Relaxed surfaces of VTa2Mn3 (P-3m1)

Miller indices refer to the conventional cell with roughly a = 4.2 Å, c = 5.2 Å. A slab's termination, or an adsorbate's site, needn't be the most stable one. Unless it was free, the lattice is the bulk crystal's, which may come from another functional.

A (01-12) slab (15 Mn, 10 Ta and 5 V atoms), relaxed in r2SCAN:
30
Lattice="4.2219 0 0 0 8.9653 0 0 0 23.4074" pbc="T T F"
Ta 2.111 3.012 7.435
Ta 2.111 8.928 7.441
Mn 0 1.435 7.645
Mn 0 4.547 7.599
V 2.111 5.98 7.601
Mn 0 7.446 7.63
V 0 0.005 9.509
Mn 2.111 1.476 9.575
Ta 0 2.968 9.594
Mn 2.111 4.464 9.603
Ta 0 5.992 9.607
Mn 2.111 7.493 9.558
Ta 2.111 0.013 11.643
Mn 0 1.512 11.675
V 2.111 2.982 11.704
Mn 0 4.452 11.732
Mn 0 7.465 11.704
Ta 2.111 5.951 11.765
Mn 2.111 1.5 13.805
Ta 0 2.997 13.814
Mn 2.111 4.489 13.833
Mn 2.111 7.437 13.85
Ta 0 8.938 13.801
V 0 5.96 13.898
Mn 0 1.417 15.808
Mn 0 4.53 15.763
Mn 0 7.484 15.777
V 2.111 8.949 15.806
Ta 2.111 2.952 15.973
Ta 2.111 6.002 15.966

A (11-20) slab (15 Mn, 10 Ta and 5 V atoms), relaxed in r2SCAN:
30
Lattice="5.1869 0 0 0 7.3126 0 0 0 23.3438" pbc="T T F"
Ta 3.475 1.229 7.415
Ta 1.712 6.084 7.415
Mn 0.839 1.215 7.613
V 0 3.656 7.572
Mn 2.593 3.656 7.575
Mn 4.348 6.097 7.613
V 0 0 9.492
Mn 2.593 0 9.536
Ta 1.721 2.426 9.566
Mn 4.344 2.434 9.56
Mn 0.843 4.878 9.56
Ta 3.466 4.887 9.566
Mn 0.847 1.225 11.672
Ta 3.505 1.202 11.672
V 0 3.656 11.672
Mn 2.593 3.656 11.672
Ta 1.682 6.11 11.672
Mn 4.34 6.088 11.672
Mn 2.593 0 13.808
Ta 1.721 2.426 13.778
Mn 4.344 2.434 13.784
Mn 0.843 4.878 13.784
Ta 3.466 4.887 13.778
V 0 0 13.851
Mn 0.839 1.215 15.731
Mn 4.348 6.097 15.731
V 0 3.656 15.772
Mn 2.593 3.656 15.769
Ta 3.475 1.229 15.928
Ta 1.712 6.084 15.928

A (0001) slab (18 Mn, 12 Ta and 6 V atoms), relaxed in r2SCAN:
36
Lattice="4.2219 0 0 0 7.3126 0 0 0 30.4607" pbc="T T F"
Mn 0 0.036 7.931
Ta 0 2.544 8.4
Ta 2.111 6.001 8.419
Mn 2.111 1.274 9.212
Mn 0 4.816 9.278
V 0 0.022 9.973
V 2.111 3.609 9.976
Mn 0 2.442 10.85
Mn 2.111 6.096 10.852
Ta 2.111 1.211 11.737
Ta 0 4.883 11.748
Mn 2.111 3.653 12.644
Mn 0 7.311 12.69
Ta 0 2.436 13.531
Ta 2.111 6.092 13.536
Mn 2.111 1.225 14.396
Mn 0 4.869 14.395
V 0 0.002 15.223
V 2.111 3.654 15.238
Mn 0 2.432 16.064
Mn 2.111 6.1 16.065
Ta 2.111 1.22 16.93
Ta 0 4.876 16.925
Mn 0 0.003 17.817
Mn 2.111 3.658 17.771
Ta 0 2.446 18.724
Ta 2.111 6.086 18.712
Mn 2.111 1.214 19.611
Mn 0 4.873 19.609
V 0 0.047 20.484
V 2.111 3.634 20.488
Mn 0 2.382 21.249
Mn 2.111 6.153 21.183
Ta 0 4.968 22.041
Ta 2.111 1.112 22.06
Mn 2.111 3.62 22.529

A (10-10) slab (24 Mn, 16 Ta and 8 V atoms), relaxed in r2SCAN:
48
Lattice="5.1869 0 0 0 8.4438 0 0 0 29.5251" pbc="T T F"
Mn 2.86 0 7.689
V 5.066 0 7.754
Ta 3.458 2.194 8.635
Ta 3.458 6.25 8.635
Mn 0.77 2.008 8.858
Mn 0.77 6.436 8.858
Ta 1.662 4.222 9.816
Ta 1.777 0 9.914
Mn 4.357 0 9.948
Mn 4.307 4.222 9.922
Mn 2.628 2.122 11.09
V 5.18 2.106 11.061
Mn 2.628 6.321 11.09
V 5.18 6.338 11.061
Mn 0.849 4.222 12.312
Ta 3.482 4.222 12.305
Mn 0.857 0 12.351
Ta 3.501 0 12.367
Ta 1.696 2.117 13.537
Ta 1.696 6.327 13.537
Mn 4.344 2.116 13.561
Mn 4.344 6.327 13.561
V 5.17 4.222 14.747
V 0.017 0 14.778
Mn 2.599 0 14.771
Mn 2.588 4.222 14.754
Mn 0.843 2.106 15.964
Ta 3.491 2.105 15.988
Mn 0.843 6.338 15.964
Ta 3.491 6.339 15.988
Ta 1.705 0 17.22
Mn 4.338 0 17.213
Ta 1.686 4.222 17.158
Mn 4.33 4.222 17.174
Mn 2.559 2.1 18.435
Mn 2.559 6.344 18.435
V 0.007 2.116 18.464
V 0.007 6.328 18.464
Mn 0.88 0 19.603
Mn 0.83 4.222 19.577
Ta 3.41 4.222 19.611
Ta 3.525 0 19.709
Mn 4.417 2.214 20.667
Mn 4.417 6.23 20.667
Ta 1.728 2.028 20.89
Ta 1.728 6.416 20.89
V 0.121 4.222 21.771
Mn 2.327 4.222 21.836

A (01-11) slab (15 Mn, 10 Ta and 5 V atoms), relaxed in r2SCAN with the first 12 atoms held:
30
Lattice="4.2219 0 0 -2.111 6.346 0 0 0 29.3304" pbc="T T F"
Mn 0 6.333 11.933
Ta 0 1.419 12.414
Mn 2.111 2.824 12.915
V 0 4.213 13.427
Mn 2.111 5.602 13.939
Ta 2.111 0.662 14.439
Mn 0 2.093 14.921
Ta 2.111 3.525 15.403
Mn 0 4.93 15.904
V 2.111 6.32 16.415
Mn 2.111 1.363 16.927
Ta 0 2.768 17.428
V 0 0.109 7.75
Mn 2.111 1.423 8.183
Ta 0 2.884 8.388
Mn 2.111 4.242 9.003
Ta 0 5.631 9.4
Mn 0 0.736 9.904
V 2.111 2.108 10.369
Mn 0 3.467 10.906
Ta 2.111 4.888 11.451
Mn 2.111 4.234 17.916
Ta 0 5.642 18.404
Mn 0 0.708 18.916
V 2.111 2.099 19.47
Mn 0 3.476 19.903
Ta 2.111 4.888 20.419
Mn 2.111 0.051 20.755
Ta 0 1.361 21.323
Mn 2.111 2.67 21.594

A (12-32) slab (27 Mn, 18 Ta and 9 V atoms), relaxed in r2SCAN:
54
Lattice="6.6879 0 0 1.3576 9.8163 0 0 0 24.6834" pbc="T T F"
Ta 6.669 2.638 7.54
Ta 5.471 9.285 7.544
Mn 1.804 0.979 7.665
V 2.785 5.948 7.724
Mn 7.44 7.838 7.654
Mn 4.721 4.334 7.757
Ta 2.677 3.223 8.595
Ta 5.422 6.547 8.594
Mn 4.732 1.585 8.716
Mn 0.742 4.88 8.683
Mn 3.413 8.116 8.709
V 8.042 9.809 8.69
V 5.323 3.85 9.828
Ta 2.617 0.53 9.905
Mn 0.613 2.207 9.893
Mn 3.362 5.482 9.87
Ta 1.357 7.132 9.896
Mn 5.997 8.732 9.896
Ta 5.358 1.112 11.118
Mn 3.316 2.73 11.1
Ta 1.302 4.352 11.115
Mn 5.993 6.01 11.107
V 4.041 7.629 11.097
Mn 2.027 9.289 11.141
V 1.333 1.632 12.342
Mn 6.041 3.279 12.342
Ta 4.042 4.908 12.311
Mn 2.011 6.54 12.342
Mn 4.67 9.801 12.341
Ta 6.668 8.171 12.372
Mn 1.995 3.79 13.542
Mn 6.037 0.533 13.583
Ta 3.995 2.151 13.565
V 6.67 5.451 13.586
Mn 4.718 7.069 13.576
Ta 2.72 8.727 13.569
Mn 2.052 1.056 14.79
Ta 6.737 2.733 14.778
Mn 4.714 4.347 14.787
Ta 2.665 5.947 14.788
Mn 7.348 7.598 14.813
V 5.388 9.229 14.855
Mn 4.621 1.678 15.967
V 2.669 3.27 15.994
Mn 7.298 4.964 15.975
Mn 3.281 8.2 16
Ta 6.677 0.04 16.089
Ta 5.289 6.532 16.089
Mn 5.99 8.746 16.927
Mn 0.862 2.284 17.018
Mn 3.27 5.242 17.03
V 1.238 7.131 16.959
Ta 2.684 0.625 17.143
Ta 5.24 3.794 17.14

A (10-14) slab (27 Mn, 18 Ta and 9 V atoms), relaxed in r2SCAN:
54
Lattice="4.2219 0 0 0 15.5177 0 0 0 24.7303" pbc="T T F"
Ta 0 3.572 7.555
Mn 0 11.065 7.621
Ta 0 13.862 7.585
Mn 0 5.964 7.704
V 0 8.683 7.715
Mn 0 1.01 7.779
Ta 2.111 10.349 8.608
Ta 2.111 0.082 8.671
Mn 2.111 2.717 8.711
V 2.111 5.186 8.677
Mn 2.111 7.78 8.704
Mn 2.111 13.035 8.75
V 0 1.728 9.852
Mn 0 4.279 9.897
Ta 0 6.854 9.92
Mn 0 9.453 9.928
Ta 0 12.05 9.908
Mn 0 14.647 9.901
Mn 2.111 0.851 11.088
Ta 2.111 3.44 11.117
V 2.111 13.801 11.107
Mn 2.111 6.03 11.175
Ta 2.111 8.635 11.177
Mn 2.111 11.21 11.158
Ta 0 0.021 12.305
Mn 0 12.941 12.317
Mn 0 2.601 12.365
Ta 0 5.18 12.425
Mn 0 7.778 12.413
V 0 10.359 12.365
Ta 2.111 1.761 13.613
Mn 2.111 4.35 13.643
V 2.111 6.918 13.623
Mn 2.111 9.509 13.572
Ta 2.111 12.084 13.553
Mn 2.111 14.689 13.555
Mn 0 0.922 14.834
Mn 0 6.072 14.829
Ta 0 8.669 14.822
Mn 0 11.266 14.802
Ta 0 13.865 14.811
V 0 3.473 14.879
Mn 2.111 2.484 16.02
Mn 2.111 7.684 15.981
Mn 2.111 12.938 16.027
V 2.111 0.016 16.053
Ta 2.111 5.119 16.059
Ta 2.111 10.37 16.123
Mn 0 4.192 16.951
V 0 12.036 17.015
Mn 0 14.755 17.026
Ta 0 6.857 17.145
Mn 0 9.654 17.109
Ta 0 1.629 17.175
